Relaxed structures from a DFT study of C at the asymmetric 52.2° grain boundary (3 -4 0)/(2 -11 10) (Σ75) in CsCl-type RuAl

They can include metastable forms and reference structures, such as a clean host or a free molecule. Learned potentials proposed many of the starting structures, and made any amorphous part.

A form of the boundary (Al155C8Ru155), relaxed in r2SCAN:
318
Lattice="8.9491 0 0.0065 -2.983 14.9152 -0.0126 2.1917 -0.7076 31.8642" pbc="T T T"
Ru 4.501 7.434 -0.002
Ru -1.491 7.458 0
Ru 1.488 7.458 0
Al -0.001 5.367 0.274
Al 2.985 5.366 0.265
Al 5.976 5.363 0.268
Ru 1.489 3.277 0.585
Ru 4.476 3.283 0.591
Ru 7.465 3.278 0.589
Al -0.013 1.188 0.895
Al 2.988 1.196 0.906
Al 5.968 1.196 0.894
Ru -1.492 14.02 1.199
Ru 1.492 14.023 1.19
Ru 4.461 14.015 1.188
Al 0.005 11.932 1.488
Al 2.971 11.928 1.499
Al 5.96 11.937 1.506
Ru 1.488 9.843 1.814
Ru 4.478 9.848 1.816
Ru -1.492 9.85 1.821
Al 0.001 7.754 2.093
Al 2.997 7.756 2.09
Al 5.976 7.759 2.099
Ru 1.507 5.661 2.346
Ru 4.487 5.658 2.347
Ru 7.461 5.663 2.361
Al -0.002 3.577 2.683
Al 2.982 3.571 2.676
Al 5.971 3.579 2.684
Ru 1.473 1.489 2.979
Ru 4.484 1.496 2.989
Ru 7.435 1.488 3.004
Al 0.014 14.327 3.279
Al 2.963 14.315 3.294
Al 5.923 14.321 3.264
Ru -1.483 12.227 3.577
Ru 1.474 12.232 3.593
Ru 4.447 12.224 3.589
Al -0.005 10.157 3.935
Al 2.978 10.152 3.918
Al 5.972 10.153 3.924
Ru 1.511 8.068 4.16
Ru 4.494 8.063 4.189
Ru 7.478 8.084 4.188
Al 0.027 5.955 4.393
Al 3.031 5.955 4.405
Al 5.974 5.954 4.42
Ru 1.495 3.872 4.767
Ru 4.47 3.869 4.77
Ru 7.452 3.859 4.785
Al 2.982 1.812 5.047
Al -0.035 1.808 5.089
Al 5.928 1.814 5.147
Ru -1.521 14.661 5.306
Ru 1.469 14.648 5.412
Ru 4.414 14.64 5.412
Al 5.992 12.617 5.521
Al -0.008 12.531 5.659
Al 2.902 12.528 5.663
Ru 1.474 10.446 6.043
Ru 4.513 10.424 6.07
Al 3.041 8.363 6.249
Ru -1.557 10.439 6.183
Al 0.058 8.349 6.25
Al 6.016 8.297 6.265
Ru 7.527 6.222 6.461
Ru 1.576 6.266 6.466
Ru 4.546 6.221 6.562
Al 5.938 4.143 6.819
Al 0.025 4.207 6.798
Al 2.984 4.201 6.847
Ru 1.46 2.191 7.248
Al 8.927 -0.036 7.322
Al 2.853 0.067 7.283
C 5.877 11.342 7.251
Ru 4.35 2.159 7.351
Ru 7.466 2.178 7.409
Al 5.891 0.095 7.457
Ru 4.487 12.749 7.641
Ru -1.491 12.871 7.742
Ru 1.367 12.821 8.033
Al 2.922 10.774 8.072
Al 0.052 10.627 8.155
Al 0.155 6.427 8.39
Al 3.097 6.495 8.448
Ru 7.611 8.442 8.448
Ru 1.65 8.6 8.427
C 9.019 1.738 8.544
Al 6.133 6.367 8.46
Ru 4.689 8.645 8.552
Ru 6.551 10.743 9.021
Ru 1.281 0.523 9.551
C 3.158 9.275 9.578
Al 5.807 13.343 9.631
Ru 3.243 13.896 9.648
Al 3.79 -0.113 9.656
Ru 5.292 1.858 9.668
Al 2.794 2.663 9.718
Ru 0.2 3.261 9.808
C 2.187 12.125 9.769
Al 7.623 1.138 9.94
Ru 4.24 4.781 9.906
Al 6.682 3.931 10.131
Ru 7.89 6.137 10.444
Al 1.596 5.379 10.454
Ru 3.006 7.563 10.661
Al 0.452 8.151 10.696
Al 5.423 6.862 10.826
Ru 6.929 8.874 10.838
Ru 2.055 10.315 10.844
Al 4.595 9.61 11.093
Al -0.462 10.918 11.142
Ru 1.147 12.944 11.287
Ru 6.105 11.612 11.37
Al 3.686 12.334 11.502
Al -1.292 13.779 11.615
Ru 5.185 14.43 11.724
Al 5.635 0.247 11.8
Ru 3.164 0.945 11.765
Al 0.674 1.64 11.917
Al 4.647 3.022 11.998
Ru 7.136 2.33 12.061
Ru 2.162 3.676 12.109
Al 8.609 4.401 12.305
Ru 6.083 5.073 12.446
Al 3.583 5.757 12.515
Ru 1.083 6.515 12.621
Al 7.528 7.193 12.796
Ru 5.019 7.905 12.961
Al 2.539 8.604 12.978
Ru 0.079 9.28 12.976
Al 6.566 9.95 13.248
Ru 4.061 10.671 13.284
Al 1.585 11.361 13.343
Ru -0.87 12.069 13.415
Al 5.59 12.778 13.652
Ru 3.087 13.459 13.662
Al 0.633 14.166 13.697
Ru 1.148 -0.035 13.859
Al 7.591 0.627 13.973
Ru 5.111 1.346 14.011
Al 2.63 2.035 14.083
Ru 9.092 2.719 14.207
Al 6.604 3.412 14.346
Ru 4.111 4.091 14.373
Al 1.628 4.79 14.456
Ru 8.084 5.492 14.631
Al 5.591 6.166 14.752
Ru 3.087 6.893 14.822
Al 0.592 7.61 14.92
Ru 7.059 8.28 15.088
Al 4.561 9.008 15.219
Ru 2.076 9.69 15.232
Al -0.401 10.377 15.33
Ru 6.066 11.069 15.487
Al 3.576 11.772 15.567
Ru 1.09 12.465 15.619
Al -1.381 13.149 15.721
Ru 5.073 13.86 15.873
Al 2.599 14.55 15.918
Ru 3.108 0.325 15.989
Al 9.562 1.036 16.141
Ru 7.091 1.72 16.243
Al 4.605 2.413 16.295
Ru 2.115 3.116 16.375
Al 8.582 3.808 16.532
Ru 6.104 4.495 16.63
Al 3.62 5.177 16.643
Ru 1.122 5.905 16.775
Al 7.589 6.575 16.943
Ru 5.094 7.292 17.04
Al 2.589 8.019 17.111
Ru 0.097 8.693 17.232
Al 6.553 9.395 17.406
Ru 4.07 10.094 17.489
Al 1.577 10.774 17.516
Ru -0.911 11.466 17.655
Al 5.551 12.15 17.779
Ru 3.069 12.839 17.851
Al 0.59 13.558 17.889
Ru 7.033 14.22 18.003
Al 7.548 0.019 18.165
Ru 5.094 0.726 18.2
Al 2.591 1.407 18.21
Ru 9.051 2.116 18.447
Al 6.596 2.824 18.519
Ru 4.12 3.515 18.579
Al 1.615 4.236 18.615
Ru 8.102 4.906 18.886
Al 5.641 5.581 18.884
Ru 3.162 6.28 18.901
Al 0.652 6.993 19.066
Ru 7.097 7.67 19.241
Al 4.598 8.428 19.347
Ru 2.097 9.112 19.416
Al -0.428 9.784 19.557
Ru 6.019 10.509 19.753
Ru 1.044 11.855 19.801
Al 3.534 11.163 19.864
Al 7.507 12.545 19.945
Ru 2.996 -0.245 20.138
Ru 5.016 13.24 20.097
Al 2.546 13.938 20.062
Al 9.473 0.406 20.247
Al 4.495 1.851 20.36
Ru 2.076 2.574 20.492
Ru 7.034 1.241 20.575
Al 8.643 3.267 20.72
Al 3.586 4.575 20.769
Ru 6.126 3.87 21.019
Ru 1.252 5.311 21.024
Al 2.758 7.323 21.037
Al 7.729 6.034 21.166
Ru 5.175 6.622 21.202
Ru 0.291 8.048 21.418
Al 6.585 8.806 21.408
Al 1.499 10.254 21.731
Al 0.558 13.047 21.922
Ru 3.941 9.404 21.956
C 5.993 2.06 22.093
Ru 7.981 10.924 22.054
Al 5.387 11.522 22.144
Ru 4.938 0.289 22.214
Al 2.374 0.842 22.231
Ru 2.889 12.327 22.194
Al 4.391 14.298 22.206
C 5.023 4.91 22.284
Ru 6.9 13.662 22.311
Ru 1.63 3.442 22.841
Ru 3.492 5.541 23.31
C -0.839 12.447 23.318
Ru 6.53 5.586 23.435
Ru 0.57 5.743 23.414
Al 5.084 7.691 23.414
Al 2.048 7.818 23.402
Al 8.025 7.758 23.473
Al 8.129 3.559 23.707
Ru 6.814 1.364 23.829
Al 5.259 3.411 23.79
Ru 9.672 1.314 24.12
Ru 3.694 1.436 24.221
Al 2.29 14.09 24.405
Ru 0.715 12.007 24.453
Ru 3.831 12.027 24.511
Al -0.746 14.222 24.54
C 2.304 2.843 24.612
Ru 6.721 11.995 24.614
Al 5.328 14.119 24.579
Al 2.243 10.042 25.043
Al 5.197 9.984 25.015
Al 8.156 9.979 25.064
Ru 3.635 7.964 25.3
Ru 6.604 7.919 25.396
Ru 0.654 7.963 25.401
Al 5.14 5.822 25.614
Al 8.123 5.836 25.612
Al 2.165 5.888 25.597
Ru 9.738 3.746 25.679
Ru 6.707 3.74 25.819
Ru 3.668 3.761 25.793
Al 5.278 1.657 26.2
Al 8.189 1.655 26.203
Al 2.189 1.569 26.341
Ru 6.712 -0.463 26.45
Ru 3.767 -0.455 26.45
Ru 9.702 -0.476 26.557
Al 2.253 12.371 26.715
Al -0.734 12.377 26.766
Al 5.199 12.373 26.815
Ru 0.729 10.326 27.078
Ru 3.711 10.316 27.092
Ru 6.686 10.313 27.095
Al 2.206 8.231 27.442
Al 5.15 8.23 27.458
Al 8.154 8.23 27.47
Ru 0.703 6.101 27.674
Ru 3.686 6.122 27.673
Ru 6.669 6.117 27.702
Al 2.209 4.032 27.938
Al 5.203 4.034 27.944
Al 8.186 4.028 27.927
Ru 3.734 1.961 28.273
Ru 6.707 1.953 28.269
Ru 9.664 1.958 28.285
Al 2.258 -0.136 28.598
Al 5.218 -0.13 28.568
Al 8.166 -0.142 28.584
Ru 0.746 12.697 28.858
Ru 3.697 12.689 28.873
Ru 6.708 12.696 28.883
Al 2.21 10.606 29.178
Al 5.199 10.614 29.186
Al 8.183 10.608 29.179
Ru 0.72 8.522 29.502
Ru 3.694 8.527 29.515
Ru 6.674 8.524 29.516
Al 2.205 6.426 29.763
Al 5.183 6.429 29.772
Al 8.18 6.431 29.77
Ru 3.703 4.337 30.046
Ru 6.693 4.342 30.048
Ru 9.673 4.335 30.041
Al 2.221 2.248 30.356
Al 5.21 2.257 30.363
Al 8.176 2.254 30.374
Ru 3.72 0.17 30.674
Ru 6.689 0.163 30.672
Ru 9.673 0.165 30.663
Al 2.213 12.989 30.968
Al 5.193 12.989 30.956
Al 8.194 12.998 30.967
Ru 0.716 10.907 31.273
Ru 3.705 10.902 31.271
Ru 6.692 10.908 31.277
Al 2.205 8.822 31.594
Al 5.196 8.82 31.597
Al 8.182 8.818 31.588

A form of the boundary (Al155C8Ru155), relaxed in r2SCAN:
318
Lattice="8.9491 0 0.0019 -2.983 14.9152 -0.0131 2.1469 -0.5396 31.8571" pbc="T T T"
Ru 1.498 7.434 -0.005
Ru -1.492 7.458 0
Ru 4.475 7.455 0.004
Al 0.003 5.364 0.26
Al 2.979 5.36 0.255
Al 5.969 5.357 0.257
Ru 1.488 3.271 0.568
Ru 4.469 3.276 0.571
Ru 7.463 3.275 0.573
Al -0.012 1.186 0.889
Al 2.982 1.19 0.901
Al 5.969 1.194 0.886
Ru -1.495 14.018 1.206
Ru 1.496 14.022 1.197
Ru 4.464 14.016 1.2
Al 0 11.936 1.511
Al 2.99 11.936 1.536
Al 5.955 11.937 1.533
Ru 4.477 9.849 1.834
Ru -1.492 9.853 1.825
Ru 1.497 9.856 1.825
Al 0.011 7.754 2.072
Al 2.987 7.755 2.075
Al 5.971 7.755 2.086
Ru 1.503 5.658 2.336
Ru 4.479 5.655 2.336
Ru 7.459 5.659 2.343
Al -0.003 3.57 2.664
Al 2.976 3.564 2.661
Al 5.965 3.574 2.665
Ru 1.469 1.481 2.977
Ru 4.484 1.491 2.981
Ru 7.436 1.482 3
Al 0.009 14.321 3.283
Al 2.976 14.309 3.308
Al 5.926 14.308 3.285
Ru -1.489 12.223 3.612
Ru 1.479 12.235 3.606
Ru 4.47 12.223 3.655
Al 0.003 10.158 3.932
Al 5.967 10.152 3.942
Al 2.995 10.164 3.958
Ru 1.511 8.071 4.148
Ru 7.487 8.071 4.142
Ru 4.474 8.057 4.163
Al 3.017 5.948 4.395
Al 5.965 5.94 4.398
Al 0.021 5.953 4.379
Ru 1.484 3.875 4.75
Ru 4.463 3.867 4.751
Ru 7.451 3.857 4.761
Al 2.974 1.82 5.034
Al 5.933 1.816 5.133
Al 8.912 1.81 5.088
Ru -1.524 14.663 5.32
Ru 4.434 14.629 5.439
Ru 1.47 14.661 5.405
Al -0.019 12.55 5.677
Al 2.896 12.544 5.676
Al 6.046 12.544 5.668
Al 6.005 8.185 6.127
Ru -1.53 10.405 6.146
Ru 1.475 10.472 6.052
Al 0.051 8.356 6.22
Al 3.011 8.377 6.222
Ru 4.547 10.432 6.182
Ru 7.512 6.213 6.448
Ru 1.554 6.276 6.458
Ru 4.509 6.213 6.556
Al 0.017 4.221 6.787
Al 2.965 4.212 6.82
Al 5.936 4.156 6.789
Ru 1.449 2.219 7.245
Al 8.958 -0.017 7.336
Al 2.861 0.131 7.268
Ru 4.346 2.188 7.334
Al 5.874 0.141 7.444
Ru 7.457 2.201 7.396
C 5.998 9.767 7.483
Ru 4.442 12.866 7.653
Ru -1.409 12.943 7.848
Ru 1.351 12.879 8.02
Al 2.905 10.851 8.093
Al 0.055 10.661 8.162
Al 6.094 6.378 8.444
Al 0.125 6.483 8.373
Al 3.056 6.515 8.449
Ru 7.532 8.51 8.37
Ru 1.616 8.639 8.418
C 9.003 1.795 8.544
Ru 4.593 8.67 8.481
Ru 6.553 10.92 8.953
Ru 1.256 0.594 9.567
C 3.104 9.322 9.58
Al 5.77 13.404 9.629
Ru 3.212 13.948 9.637
Al 3.76 -0.026 9.656
Ru 5.272 1.933 9.657
Al 2.77 2.734 9.725
Ru 0.171 3.331 9.794
C 2.146 12.182 9.766
Al 7.597 1.203 9.937
Ru 4.217 4.845 9.93
Al 6.656 4.011 10.146
Ru 7.842 6.245 10.417
Al 1.556 5.458 10.461
Ru 2.977 7.63 10.665
Al 0.418 8.232 10.694
Al 5.403 6.969 10.803
Ru 6.925 9.01 10.792
Ru 2.023 10.382 10.839
Al 4.576 9.7 11.076
Al -0.499 11.008 11.136
Ru 1.112 13.02 11.283
Ru 6.061 11.718 11.399
Al 3.647 12.407 11.507
Al -1.33 13.862 11.623
Ru 5.144 14.509 11.726
Al 5.607 0.324 11.793
Ru 3.141 1.02 11.771
Al 0.646 1.716 11.918
Al 4.622 3.103 12
Ru 7.11 2.408 12.057
Ru 2.13 3.754 12.11
Al 8.573 4.486 12.293
Ru 6.057 5.165 12.442
Al 3.559 5.836 12.51
Ru 1.045 6.594 12.623
Al 7.497 7.292 12.777
Ru 4.995 7.99 12.946
Al 2.512 8.679 12.977
Ru 0.056 9.366 12.98
Al 6.54 10.025 13.235
Ru 4.025 10.745 13.285
Al 1.553 11.441 13.342
Ru -0.907 12.145 13.418
Al 5.554 12.865 13.658
Ru 3.053 13.539 13.663
Al 0.598 14.241 13.697
Ru 1.117 0.048 13.86
Al 7.56 0.709 13.972
Ru 5.082 1.425 14.007
Al 2.599 2.118 14.083
Ru 9.059 2.804 14.205
Al 6.571 3.496 14.338
Ru 4.079 4.174 14.37
Al 1.595 4.872 14.455
Ru 8.05 5.578 14.622
Al 5.557 6.252 14.746
Ru 3.053 6.973 14.818
Al 0.56 7.693 14.92
Ru 7.029 8.36 15.082
Al 4.531 9.084 15.214
Ru 2.047 9.771 15.233
Al -0.431 10.453 15.331
Ru 6.034 11.147 15.482
Al 3.547 11.853 15.567
Ru 1.061 12.545 15.618
Al -1.413 13.227 15.719
Ru 5.042 13.944 15.873
Al 2.568 14.632 15.915
Ru 3.078 0.405 15.984
Al 9.533 1.122 16.137
Ru 7.059 1.804 16.239
Al 4.573 2.496 16.289
Ru 2.085 3.202 16.374
Al 8.551 3.896 16.525
Ru 6.072 4.578 16.623
Al 3.589 5.265 16.642
Ru 1.091 5.989 16.774
Al 7.559 6.656 16.936
Ru 5.067 7.375 17.038
Al 2.563 8.097 17.111
Ru 0.07 8.771 17.234
Al 6.524 9.477 17.401
Ru 4.041 10.175 17.486
Al 1.549 10.853 17.518
Ru -0.94 11.545 17.651
Al 5.521 12.231 17.773
Ru 3.038 12.924 17.849
Al 0.559 13.64 17.884
Ru 7.003 14.301 17.996
Al 7.522 0.108 18.159
Ru 5.066 0.81 18.193
Al 2.566 1.483 18.198
Ru 9.027 2.204 18.438
Al 6.567 2.908 18.514
Ru 4.094 3.604 18.571
Al 1.58 4.324 18.622
Ru 8.063 4.983 18.876
Al 5.608 5.669 18.879
Ru 3.125 6.359 18.91
Al 0.622 7.056 19.079
Ru 7.075 7.755 19.233
Al 4.561 8.513 19.346
Ru 2.063 9.184 19.414
Al -0.454 9.863 19.563
Ru 5.99 10.595 19.747
Ru 1.009 11.941 19.799
Al 3.498 11.245 19.856
Al 7.474 12.632 19.939
Ru 2.976 -0.16 20.131
Ru 4.979 13.329 20.085
Al 2.513 14.024 20.064
Al 9.45 0.487 20.233
Al 4.473 1.942 20.35
Ru 2.058 2.631 20.457
Ru 7.008 1.329 20.574
Al 8.619 3.34 20.72
Al 3.544 4.649 20.781
Ru 6.097 3.967 21.017
Ru 1.195 5.339 21.065
Al 2.717 7.38 21.053
Al 7.701 6.117 21.162
Ru 5.142 6.719 21.191
Ru 0.278 8.104 21.439
Al 6.564 8.891 21.395
Al 1.463 10.338 21.71
Ru 3.903 9.504 21.926
Al 0.523 13.146 21.919
C 5.973 2.167 22.09
Ru 7.949 11.018 22.062
Al 5.35 11.615 22.132
Ru 4.907 0.401 22.219
Al 2.35 0.945 22.228
Ru 2.847 12.416 22.199
Al 4.36 14.375 22.2
C 5.015 5.027 22.276
Ru 6.864 13.755 22.289
Ru 1.567 3.429 22.903
C -0.883 12.554 23.312
Ru 3.527 5.679 23.376
Ru 6.503 5.71 23.438
Al 5.064 7.834 23.408
Al 2.026 7.971 23.413
Ru 0.588 5.839 23.486
Al 7.995 7.865 23.483
Al 8.064 3.688 23.694
Ru 6.768 1.47 23.836
Al 5.215 3.498 23.763
Ru 9.529 1.406 24.008
Ru 3.678 1.483 24.203
C 2.122 4.582 24.373
Al 2.245 14.207 24.412
Ru 0.663 12.148 24.461
Ru 3.774 12.161 24.522
Al -0.838 14.365 24.52
Ru 6.67 12.129 24.611
Al 5.259 14.218 24.588
Al 5.154 10.137 25.036
Al 8.103 10.128 25.069
Al 2.184 10.193 25.067
Ru 3.611 8.136 25.3
Ru 0.608 8.136 25.408
Ru 6.566 8.073 25.398
Al 5.109 5.972 25.634
Al 8.069 5.992 25.636
Ru 3.573 3.917 25.675
Ru 9.649 3.944 25.711
Al 2.115 6.163 25.729
Ru 6.645 3.877 25.804
Al 2.074 1.805 26.188
Al 5.223 1.805 26.18
Al 8.139 1.799 26.179
Ru 3.686 -0.28 26.417
Ru 6.65 -0.312 26.451
Ru 9.644 -0.315 26.537
Al 2.187 12.533 26.724
Al -0.792 12.539 26.768
Al 5.146 12.528 26.822
Ru 0.669 10.492 27.095
Ru 3.657 10.482 27.105
Ru 6.636 10.474 27.106
Al 2.154 8.408 27.458
Al 5.103 8.401 27.462
Al 8.099 8.395 27.477
Ru 0.632 6.278 27.714
Ru 3.646 6.292 27.693
Ru 6.609 6.278 27.708
Al 2.152 4.197 27.915
Al 5.124 4.185 27.899
Al 8.117 4.191 27.924
Ru 3.65 2.126 28.201
Ru 6.64 2.114 28.25
Ru 9.608 2.126 28.244
Al 5.144 0.039 28.549
Al 2.194 0.041 28.571
Al 8.11 0.028 28.573
Ru 0.684 12.867 28.856
Ru 3.636 12.858 28.876
Ru 6.651 12.868 28.879
Al 2.154 10.775 29.191
Al 5.143 10.785 29.195
Al 8.123 10.778 29.192
Ru 0.66 8.69 29.513
Ru 3.641 8.693 29.52
Ru 6.617 8.691 29.52
Al 2.149 6.594 29.77
Al 5.133 6.594 29.781
Al 8.108 6.595 29.784
Ru 3.643 4.499 30.022
Ru 6.623 4.492 30.032
Ru 9.612 4.496 30.032
Al 2.164 2.411 30.323
Al 5.13 2.413 30.32
Al 8.119 2.412 30.345
Ru 9.615 0.331 30.65
Ru 3.656 0.333 30.656
Ru 6.623 0.327 30.66
Al 2.151 13.154 30.97
Al 5.138 13.158 30.955
Al 8.132 13.163 30.967
Ru 0.657 11.074 31.283
Ru 3.651 11.073 31.285
Ru 6.632 11.077 31.289
Al 2.151 8.992 31.6
Al 5.141 8.989 31.601
Al 8.116 8.985 31.596
